Relaxed point defects in Y3Pd (Pnma)

Each is one defect in a periodic cell, named by the atoms that it adds and removes. Nearby atoms may have rearranged, and its site needn't be the most stable one. Unless it was free, the lattice is the bulk crystal's, which may come from another functional.

One interstitial H atom (HPd4Y12, net moment 1.9 μB), relaxed in r2SCAN with the lattice free:
17
Lattice="-0.0115 -0.1092 6.4416 7.0967 -0.0057 -0.0122 -0.0089 9.9329 -0.1622" pbc="T T T"
Pd 4.36 7.366 0.241
Y 0.225 2.521 0.888
Y 2.255 5.564 1.045
Y 2.314 9.263 0.976
Y 5.832 9.272 1.912
H 0.698 4.365 2.019
Y 5.892 5.561 1.976
Y 3.807 2.399 2.245
Pd 0.808 7.532 2.743
Pd 6.246 2.267 3.611
Y 3.317 7.37 3.988
Y 1.181 4.214 4.201
Y 1.259 0.512 4.377
Y 4.76 4.235 5.204
Y 4.772 0.524 5.326
Y 6.855 7.332 5.404
Pd 2.708 2.433 6.004
